Relaxed surfaces of BaZn2As2 (Pnma)

Miller indices refer to the conventional cell with roughly a = 9.8 Å, b = 4.1 Å, c = 10.8 Å. A slab's termination, or an adsorbate's site, needn't be the most stable one. Unless it was free, the lattice is the bulk crystal's, which may come from another functional.

A (001) slab (8 As, 4 Ba and 8 Zn atoms), relaxed in r2SCAN+rVV10:
20
Lattice="4.2267 0 0 0 9.9545 0 0 0 24.9915" pbc="T T F"
As 3.17 4.974 8.094
Ba 1.057 2.614 8.156
Zn 1.057 6.141 8.371
Zn 3.17 9.555 8.811
As 1.057 8.491 8.874
As 3.17 1.521 10.311
Zn 3.17 4.101 10.455
Zn 1.057 0.382 11.024
Ba 3.17 7.359 11.498
As 1.057 4.662 11.66
As 1.057 9.64 13.332
Ba 3.17 2.382 13.493
Zn 1.057 5.359 13.968
Zn 3.17 9.078 14.536
As 3.17 6.498 14.681
As 1.057 3.513 16.117
Zn 3.17 4.578 16.18
Zn 1.057 1.164 16.621
Ba 1.057 7.591 16.835
As 3.17 9.951 16.898

A (001) slab (8 As, 4 Ba and 8 Zn atoms), relaxed in r2SCAN+rVV10:
20
Lattice="4.2267 0 0 0 9.9545 0 0 0 25.7752" pbc="T T F"
As 3.17 1.471 7.821
Zn 3.17 3.852 8.308
Zn 1.057 1.001 8.824
As 1.057 4.99 9.052
Ba 3.17 7.561 9.32
As 1.057 9.757 11.108
Ba 3.17 2.511 11.189
Zn 1.057 5.443 11.506
Zn 3.17 9.01 12.311
As 3.17 6.455 12.385
As 1.057 3.499 13.39
Zn 1.057 0.945 13.465
Zn 3.17 4.512 14.269
Ba 1.057 7.444 14.587
As 3.17 0.198 14.667
Ba 1.057 2.394 16.456
As 3.17 4.964 16.724
Zn 3.17 8.954 16.952
Zn 1.057 6.102 17.467
As 1.057 8.484 17.954

A (201) slab (48 As, 24 Ba and 48 Zn atoms), relaxed in r2SCAN+rVV10 with the first 48 atoms held:
120
Lattice="8.4533 0 0 0 23.845 0 0 0 29.3684" pbc="T T F"
As 1.057 15.178 12.193
As 5.283 15.178 12.193
Zn 1.057 17.744 12.331
Zn 5.283 17.744 12.331
Ba 1.057 21.076 12.423
Ba 5.283 21.076 12.423
Zn 1.057 3.969 12.636
Zn 5.283 3.969 12.636
Zn 3.17 0.082 12.813
Zn 7.397 0.082 12.813
As 1.057 10.91 12.753
As 5.283 10.91 12.753
As 1.057 1.485 13.006
As 5.283 1.485 13.006
Ba 1.057 7.661 13.108
Ba 5.283 7.661 13.108
As 3.17 5.155 13.201
As 7.397 5.155 13.201
Zn 1.057 13.279 13.836
Zn 5.283 13.279 13.836
Zn 3.17 10.566 14.021
Zn 7.397 10.566 14.021
Ba 3.17 16.184 14.749
Ba 7.397 16.184 14.749
As 1.057 18.69 14.656
As 5.283 18.69 14.656
As 3.17 22.36 14.851
As 7.397 22.36 14.851
Zn 1.057 23.763 15.044
Zn 5.283 23.763 15.044
As 3.17 12.935 15.104
As 7.397 12.935 15.104
Zn 3.17 19.876 15.221
Zn 7.397 19.876 15.221
Ba 3.17 2.769 15.434
Ba 7.397 2.769 15.434
Zn 3.17 6.101 15.525
Zn 7.397 6.101 15.525
As 3.17 8.667 15.664
As 7.397 8.667 15.664
As 1.057 5.333 16.716
As 5.283 5.333 16.716
Zn 1.057 7.9 16.854
Zn 5.283 7.9 16.854
Ba 1.057 11.232 16.946
Ba 5.283 11.232 16.946
Zn 1.057 17.969 17.159
Zn 5.283 17.969 17.159
As 1.057 20.564 7.881
As 5.283 20.574 7.878
Ba 5.283 7.195 8.247
As 5.283 11.295 8.402
Zn 5.283 13.794 8.386
Zn 1.057 13.867 8.43
As 1.057 11.41 8.472
Zn 3.127 10.198 8.625
Zn 7.44 10.198 8.625
As 3.185 15.024 8.573
As 7.381 15.024 8.573
Ba 1.057 17.531 8.697
Ba 5.283 17.543 8.692
Zn 3.171 20.367 9.17
Zn 7.396 20.367 9.17
Zn 1.057 22.419 9.342
Zn 5.283 22.424 9.344
As 5.283 4.685 10.036
As 1.057 4.616 10.057
As 3.156 8.354 10.296
As 7.411 8.354 10.296
Ba 3.162 2.292 10.408
Ba 7.405 2.292 10.408
Zn 1.057 9.779 10.515
As 3.169 22.896 10.514
As 7.397 22.896 10.514
Zn 5.283 9.789 10.557
Zn 3.099 5.828 10.669
Zn 7.468 5.828 10.669
Zn 3.175 15.958 10.951
Zn 7.391 15.958 10.951
Ba 3.168 12.69 11.052
Ba 7.399 12.69 11.052
As 3.17 18.516 11.119
As 7.397 18.516 11.119
As 1.057 1.048 17.288
As 5.283 1.041 17.255
Zn 3.169 14.072 17.363
Zn 7.398 14.072 17.363
Ba 1.057 21.671 17.609
Ba 5.283 21.66 17.648
As 1.057 15.486 17.712
As 5.283 15.484 17.703
As 3.169 19.146 17.691
As 7.398 19.146 17.691
Zn 1.057 3.407 18.426
Zn 5.283 3.329 18.497
Zn 3.224 0.864 18.625
Zn 7.343 0.864 18.625
Ba 3.174 6.231 19.126
Ba 7.392 6.231 19.126
As 1.057 8.776 19.291
As 5.283 8.78 19.29
Zn 1.057 13.634 19.376
Zn 5.283 13.633 19.372
Zn 3.17 9.958 19.514
Zn 7.397 9.958 19.514
As 3.17 12.474 19.486
As 7.397 12.474 19.486
As 3.162 3.148 19.765
As 7.404 3.148 19.765
Ba 3.18 16.956 19.995
Ba 7.387 16.956 19.995
Zn 3.168 20.113 20.089
Zn 7.399 20.113 20.089
As 3.163 22.72 20.286
As 7.404 22.72 20.286
Zn 1.057 21.571 20.986
Zn 5.283 21.702 21.073
Ba 1.057 1.277 21.23
As 1.057 19.173 21.181
As 5.283 19.265 21.186

A (101) slab (16 As, 8 Ba and 16 Zn atoms), relaxed in r2SCAN+rVV10 with the first 16 atoms held:
40
Lattice="4.2267 0 0 0 14.7127 0 0 0 30.7382" pbc="T T F"
As 3.17 6.848 12.369
As 1.057 3.296 13.312
Zn 3.17 4.598 13.485
As 1.057 10.02 13.893
Ba 3.17 0.939 14.171
Zn 1.057 12.607 14.196
Ba 1.057 7.038 15.23
Zn 3.17 10.083 15.205
As 3.17 12.67 15.508
Zn 1.057 3.379 15.916
As 3.17 4.682 16.089
As 1.057 1.129 17.032
Zn 3.17 14.448 17.279
As 3.17 8.781 17.353
Ba 1.057 11.615 17.784
Zn 3.17 6.296 18.01
Ba 1.057 0.277 8.216
As 3.17 12.63 8.616
Zn 1.057 11.415 8.856
As 1.057 9.075 9.639
As 3.17 2.113 9.894
Zn 3.17 8.005 10.125
Ba 1.057 4.902 10.59
Zn 3.17 14.31 10.679
Zn 1.057 1.729 11.374
Ba 3.17 11.192 11.761
As 1.057 13.929 11.988
Zn 1.057 8.305 12.13
Zn 1.057 8.436 18.77
Ba 3.17 2.956 19.014
As 1.057 5.893 19.345
As 3.17 13.447 19.607
Zn 1.057 14.574 20.149
Zn 3.17 11.148 20.512
As 1.057 9.964 20.783
As 1.057 1.882 21.435
Ba 3.17 7.564 21.42
Zn 1.057 4.633 21.699
Zn 3.17 2.604 22.428
As 3.17 4.895 23.04

A (102) slab (24 As, 12 Ba and 24 Zn atoms), relaxed in r2SCAN+rVV10 with the first 28 atoms held:
60
Lattice="4.2267 0 0 0 22.6659 0 0 0 31.0445" pbc="T T F"
Zn 3.17 13.32 12.201
As 1.057 19.863 12.183
Ba 1.057 5.646 12.658
Ba 3.17 17.041 12.692
Ba 1.057 10.803 13.595
Ba 3.17 22.198 13.628
As 3.17 7.982 14.103
Zn 1.057 14.524 14.085
As 3.17 3.694 14.233
Zn 1.057 2.406 14.49
Zn 1.057 19.325 14.637
As 3.17 13.285 14.771
As 1.057 16.779 15.187
Zn 3.17 5.843 15.528
Zn 1.057 8.079 15.516
As 3.17 19.809 15.858
As 1.057 0.637 16.274
Zn 3.17 17.263 16.408
Zn 3.17 11.517 16.554
As 1.057 10.228 16.812
As 1.057 5.941 16.941
Zn 3.17 22.064 16.959
Ba 3.17 3.119 17.45
Ba 1.057 14.39 17.416
Ba 3.17 8.276 18.386
Ba 1.057 19.547 18.353
Zn 1.057 0.602 18.844
As 3.17 16.725 18.861
Ba 1.057 19.574 8.226
Ba 1.057 1.983 8.962
As 3.17 17.517 9.342
As 3.17 21.86 9.251
Zn 1.057 5.606 9.473
As 3.17 4.309 9.685
Zn 1.057 16.409 10.013
Zn 1.057 10.304 10.172
As 1.057 7.862 10.311
Zn 3.17 19.724 10.794
Zn 1.057 21.98 10.776
As 3.17 11.093 11.019
Zn 3.17 8.438 11.517
As 1.057 14.566 11.589
Zn 3.17 2.823 11.766
As 1.057 1.486 12.034
As 3.17 12.436 19.011
Zn 1.057 11.099 19.279
Zn 1.057 5.484 19.527
As 3.17 22.022 19.456
As 1.057 2.829 20.025
Zn 3.17 14.608 20.269
Zn 1.057 16.864 20.251
As 3.17 6.06 20.734
Zn 3.17 3.619 20.873
Zn 3.17 20.179 21.032
As 1.057 9.613 21.359
Zn 3.17 8.316 21.572
As 1.057 19.071 21.703
As 1.057 14.728 21.793
Ba 3.17 11.939 22.082
Ba 3.17 17.014 22.819

A (010) slab (24 As, 12 Ba and 24 Zn atoms), relaxed in r2SCAN+rVV10:
60
Lattice="9.9545 0 0 0 10.8339 0 0 0 26.3667" pbc="T T F"
As 1.258 5.94 7.735
As 6.235 10.311 7.735
As 0.286 1.576 7.911
As 5.263 3.841 7.911
Ba 7.426 7.22 7.909
Ba 2.448 9.031 7.909
Zn 3.643 5.618 8.048
Zn 8.62 10.633 8.048
Zn 4.8 1.457 8.127
Zn 9.777 3.96 8.127
As 4.699 7.151 9.877
As 9.677 9.1 9.877
As 3.471 0.408 10.005
As 8.448 5.009 10.005
Zn 0.49 6.668 9.975
Zn 5.467 9.582 9.975
Zn 0.891 0.557 10.081
Ba 7.437 1.997 10.053
Ba 2.46 3.42 10.053
Zn 5.869 4.86 10.081
Zn 4.497 1.242 12.136
Zn 9.475 4.175 12.136
As 1.497 5.847 12.106
Zn 4.003 5.945 12.053
Ba 7.499 7.308 12.118
Ba 2.522 8.943 12.118
Zn 8.98 10.305 12.053
As 6.475 10.404 12.106
As 0.208 1.743 12.219
As 5.185 3.674 12.219
As 4.769 7.16 14.148
As 9.747 9.091 14.148
Ba 7.433 1.891 14.248
Ba 2.455 3.526 14.248
Zn 0.48 6.659 14.23
Zn 5.457 9.592 14.23
As 3.48 0.43 14.261
Zn 0.975 0.529 14.314
Zn 5.952 4.888 14.314
As 8.457 4.987 14.261
Zn 4.086 5.974 16.286
Ba 7.495 7.414 16.314
Ba 2.518 8.837 16.314
Zn 9.063 10.276 16.286
Zn 4.487 1.252 16.391
Zn 9.465 4.165 16.391
As 1.506 5.825 16.361
As 6.484 10.426 16.361
As 0.278 1.734 16.49
As 5.255 3.683 16.49
Zn 0.177 6.874 18.24
Zn 5.155 9.377 18.24
Zn 1.335 0.201 18.319
Zn 6.312 5.216 18.319
Ba 7.506 1.803 18.457
Ba 2.529 3.614 18.457
As 4.691 6.993 18.456
As 9.669 9.258 18.456
As 3.72 0.523 18.632
As 8.697 4.894 18.632

A (012) slab (32 As, 16 Ba and 32 Zn atoms), relaxed in r2SCAN+rVV10:
80
Lattice="9.9545 0 0 0 13.7416 0 0 0 30.1395" pbc="T T F"
As 8.54 8.427 7.925
Ba 7.347 11.425 8.087
Zn 6.196 8.156 8.568
As 5.14 6.02 9.044
Zn 0.153 9.63 9.409
As 4.848 10.108 9.445
Zn 9.382 6.876 9.515
Ba 7.313 3.501 9.62
As 6.401 0.335 9.652
Zn 8.786 0.264 10.121
As 1.57 7.846 10.287
Zn 4.091 7.892 10.335
Ba 2.458 4.734 10.498
As 9.68 11.736 10.619
Zn 5.445 12.047 10.914
As 0.235 2.062 11.006
Zn 4.783 1.478 11.102
Zn 5.935 5.868 11.392
As 8.473 5.839 11.508
Ba 7.405 9.015 11.481
Zn 1.023 13.558 11.908
As 3.506 13.393 11.95
Ba 2.582 10.334 12.067
As 5.229 3.55 12.311
Zn 0.542 7.232 12.479
Zn 9.469 3.828 12.626
As 4.741 7.58 12.879
Ba 7.461 0.819 13.061
Zn 8.979 11.397 13.091
As 6.456 11.485 13.206
As 1.521 5.236 13.593
Ba 2.47 2.118 13.843
Zn 4.012 5.338 13.763
As 9.754 9.134 13.974
Zn 4.49 12.825 14.176
Zn 5.456 9.497 14.359
As 0.259 13.173 14.413
Ba 7.491 6.389 14.614
Zn 5.949 3.185 14.806
As 8.452 3.277 14.841
As 3.475 10.835 15.298
Zn 0.972 10.927 15.334
Ba 2.514 7.723 15.525
As 5.236 0.939 15.726
Zn 0.479 4.615 15.78
Zn 9.467 1.288 15.964
As 4.777 4.978 16.165
Ba 7.447 11.995 16.296
Zn 8.989 8.775 16.377
As 6.498 8.876 16.547
As 1.479 2.628 16.934
Zn 4.002 2.716 17.049
Ba 2.484 13.293 17.078
As 9.719 6.533 17.26
Zn 4.492 10.284 17.514
Zn 5.52 6.88 17.66
As 0.252 10.562 17.828
Ba 7.56 3.778 18.073
Zn 6 0.555 18.231
As 8.483 0.719 18.189
As 3.495 8.274 18.631
Ba 2.427 5.097 18.659
Zn 0.958 8.245 18.748
Zn 9.761 12.634 19.037
As 5.212 12.05 19.134
Zn 0.468 2.065 19.225
As 4.703 2.376 19.521
Ba 7.435 9.378 19.642
Zn 9.068 6.22 19.804
As 6.547 6.266 19.852
Zn 3.809 0.106 20.019
As 1.424 0.036 20.487
Ba 2.335 10.611 20.52
Zn 4.404 7.236 20.625
As 9.825 4.004 20.694
Zn 5.13 4.482 20.731
As 0.163 8.092 21.095
Zn 1.218 5.956 21.571
Ba 2.369 2.687 22.052
As 3.563 5.686 22.215

A (111) slab (24 As, 12 Ba and 24 Zn atoms), relaxed in r2SCAN+rVV10:
60
Lattice="10.8147 0 0 1.6519 11.5112 0 0 0 27.4014" pbc="T T F"
As 2.422 0.948 8.347
Zn 4.946 10.321 8.581
Ba 11.422 4.27 8.936
Ba 12.198 10.174 8.898
As 9.618 1.706 9.453
As 5.133 8.257 9.613
As 9.02 9.666 9.58
Zn 3.743 2.278 9.843
Zn 7.986 3.447 9.769
Zn 10.068 7.495 9.75
As 1.594 7.1 10.126
As 8.509 5.709 10.436
Zn 1.077 1.245 10.482
As 6.055 2.206 10.479
Zn 7.428 8.037 10.6
Zn 7.963 0.331 10.658
Ba 5.18 5.373 11.099
Zn 3.383 8.535 11.372
Ba 6.356 10.936 11.392
As 2.25 3.298 11.58
As 2.646 10.882 12.128
Zn 1.569 5.678 12.165
Ba 9.783 3.057 12.62
Ba 10.678 8.838 12.652
Zn 6.171 2.317 12.965
Zn 8.398 6.074 12.985
As 7.975 0.383 13.18
Zn 2.183 1.335 13.267
As 7.311 8.352 13.292
As 3.426 6.998 13.385
As 10.692 5.828 14.016
As 6.807 4.474 14.11
Zn 11.935 11.491 14.135
As 4.491 0.932 14.221
Zn 5.72 6.752 14.416
Zn 7.947 10.509 14.436
Ba 3.441 3.988 14.749
Ba 4.336 9.769 14.781
Zn 1.734 7.148 15.236
As 0.658 1.944 15.273
As 11.868 9.528 15.821
Ba 7.762 1.89 16.009
Zn 10.736 4.291 16.03
Ba 8.939 7.453 16.303
Zn 4.504 0.983 16.743
Zn 6.69 4.789 16.801
Zn 0.575 0.07 16.92
As 8.063 10.62 16.923
As 5.609 7.117 16.965
As 1.71 5.726 17.275
Zn 6.133 9.379 17.632
Zn 10.376 10.548 17.558
Zn 4.05 5.331 17.651
As 5.099 3.16 17.822
As 8.985 4.569 17.788
As 4.501 11.12 17.948
Ba 1.92 2.652 18.503
Ba 2.697 8.556 18.466
Zn 9.173 2.506 18.82
As 10.045 0.366 19.055

A (011) slab (24 As, 12 Ba and 24 Zn atoms), relaxed in r2SCAN+rVV10:
60
Lattice="9.9545 0 0 0 11.6292 0 0 0 28.2097" pbc="T T F"
Ba 7.537 4.424 8.152
Ba 7.395 10.239 8.152
As 6.385 1.502 8.866
As 8.547 7.317 8.866
Zn 8.763 1.555 9.429
Zn 6.169 7.37 9.429
As 0.189 3.508 9.763
As 4.788 9.323 9.763
Zn 4.784 3.028 9.924
Zn 0.193 8.842 9.924
As 5.26 5.344 10.493
As 9.671 11.159 10.493
Zn 9.489 5.762 10.682
Zn 5.442 11.576 10.682
Zn 0.987 1.658 11.247
Zn 3.99 7.473 11.247
As 3.492 1.522 11.26
As 1.486 7.337 11.26
Ba 7.457 2.947 12.074
Ba 7.475 8.762 12.074
Ba 2.453 4.453 12.267
Ba 2.524 10.268 12.267
As 6.46 0.014 13.012
Zn 5.968 5.727 12.974
As 8.472 5.829 13.012
Zn 8.964 11.542 12.974
Zn 4.491 1.58 13.554
Zn 0.486 7.394 13.554
As 0.245 1.983 13.731
As 4.732 7.798 13.731
As 5.223 3.831 14.479
As 9.709 9.646 14.479
Zn 9.468 4.235 14.656
Zn 5.463 10.05 14.656
Zn 0.991 0.087 15.235
As 1.483 5.8 15.198
Zn 3.987 5.902 15.235
As 3.494 11.615 15.198
Ba 7.43 1.361 15.942
Ba 7.502 7.176 15.942
Ba 2.479 2.867 16.136
Ba 2.498 8.682 16.136
As 8.469 4.292 16.949
As 6.463 10.107 16.949
Zn 5.964 4.157 16.963
Zn 8.967 9.971 16.963
Zn 4.512 0.053 17.528
Zn 0.465 5.867 17.528
As 0.283 0.47 17.717
As 4.694 6.285 17.717
Zn 9.762 2.787 18.286
Zn 5.17 8.601 18.286
As 5.166 2.307 18.447
As 9.766 8.121 18.447
Zn 3.786 4.259 18.78
Zn 1.192 10.074 18.78
As 1.407 4.312 19.343
As 3.57 10.127 19.343
Ba 2.56 1.39 20.058
Ba 2.418 7.205 20.058

A (103) slab (32 As, 16 Ba and 32 Zn atoms), relaxed in r2SCAN+rVV10 with the first 44 atoms held:
80
Lattice="4.2267 0 0 0 31.768 0 0 0 31.3469" pbc="T T F"
As 3.17 12.666 12.24
As 1.057 22.797 12.225
As 3.17 19.279 12.337
As 3.17 7.323 12.374
Ba 3.17 25.427 13.016
As 3.17 3.103 13.144
Zn 3.17 21.674 13.088
Ba 3.17 30.666 13.17
Zn 3.17 16.844 13.262
Zn 1.057 1.868 13.592
Zn 1.057 7.631 13.756
Zn 3.17 5.422 14.103
Zn 3.17 11.185 14.268
Zn 1.057 27.976 14.597
As 1.057 9.95 14.715
Ba 1.057 14.155 14.69
Ba 1.057 19.394 14.843
Zn 1.057 23.147 14.771
As 1.057 5.73 15.486
As 1.057 25.541 15.522
As 1.057 0.386 15.62
As 3.17 22.024 15.634
As 3.17 28.637 15.732
As 3.17 16.68 15.769
Ba 3.17 3.016 16.411
As 3.17 12.46 16.539
Zn 3.17 31.032 16.483
Ba 3.17 8.255 16.565
Zn 3.17 26.202 16.657
Zn 1.057 11.225 16.986
Zn 1.057 16.989 17.151
Zn 3.17 14.779 17.498
Zn 3.17 20.543 17.663
Zn 1.057 5.566 17.992
As 1.057 19.308 18.11
Ba 1.057 23.513 18.084
Zn 1.057 0.736 18.166
Ba 1.057 28.752 18.238
As 1.057 3.131 18.917
As 1.057 15.088 18.88
As 1.057 9.744 19.015
As 3.17 31.382 19.029
As 3.17 6.227 19.127
As 3.17 26.038 19.164
Ba 1.057 27.297 8.248
As 3.17 29.592 8.937
As 3.17 25.409 9.671
Zn 1.057 30.29 9.962
Zn 1.057 24.425 10.425
Zn 3.17 27.872 10.782
As 1.057 0.709 11.115
Zn 3.17 1.756 11.052
Ba 1.057 4.891 11.53
Zn 1.057 18.472 11.518
Zn 1.057 13.801 11.592
Ba 1.057 10.172 11.655
As 1.057 16.119 12.099
As 1.057 28.225 12.13
Zn 3.17 3.865 19.723
Ba 3.17 17.557 19.81
Zn 3.17 8.85 19.94
Ba 3.17 12.327 19.902
As 3.17 21.824 19.95
Zn 1.057 20.545 20.422
Zn 1.057 26.375 20.515
Zn 3.17 29.753 20.826
Zn 3.17 24.157 20.861
Ba 1.057 6.783 21.511
Zn 1.057 15.134 21.488
As 1.057 28.776 21.64
Zn 1.057 10.194 22.338
As 3.17 8.931 22.433
As 1.057 24.501 22.361
As 1.057 12.597 22.564
As 3.17 15.867 22.565
As 1.057 19.436 22.698
Zn 3.17 18.217 23.017
Ba 3.17 26.893 23.042
Ba 3.17 21.82 23.069
Zn 3.17 13.529 23.219
